Relaxed surfaces of GeAs (C2/m)

Miller indices refer to the conventional cell with roughly a = 19.4 Å, b = 3.8 Å, c = 14.3 Å, beta = 125.9°. A slab's termination, or an adsorbate's site, needn't be the most stable one. Unless it was free, the lattice is the bulk crystal's, which may come from another functional.

A (100) slab (16 As and 16 Ge atoms), relaxed in r2SCAN:
32
Lattice="3.7708 0 0 0 14.3076 0 0 0 26.5124" pbc="T T F"
As 0 11.997 6.928
As 1.885 8.754 7.03
As 1.885 1.131 7.556
As 0 5.241 7.58
Ge 0 9.862 8.146
Ge 1.885 13.056 8.067
Ge 1.885 6.653 8.272
Ge 0 1.54 9.084
Ge 0 3.913 9.683
Ge 1.885 13.106 10.502
Ge 0 9.913 10.619
Ge 1.885 6.696 10.701
As 0 0.214 11.19
As 1.885 4.313 11.216
As 0 7.769 11.823
As 1.885 11.009 11.751
As 1.885 6.211 14.689
As 0 2.971 14.761
As 0 9.667 15.297
As 1.885 13.766 15.322
Ge 0 7.284 15.811
Ge 1.885 4.067 15.893
Ge 0 0.874 16.011
Ge 1.885 10.067 16.829
Ge 1.885 12.44 17.429
Ge 0 7.327 18.241
Ge 0 0.924 18.445
Ge 1.885 4.118 18.366
As 1.885 8.739 18.932
As 0 12.849 18.956
As 0 5.226 19.482
As 1.885 1.983 19.584
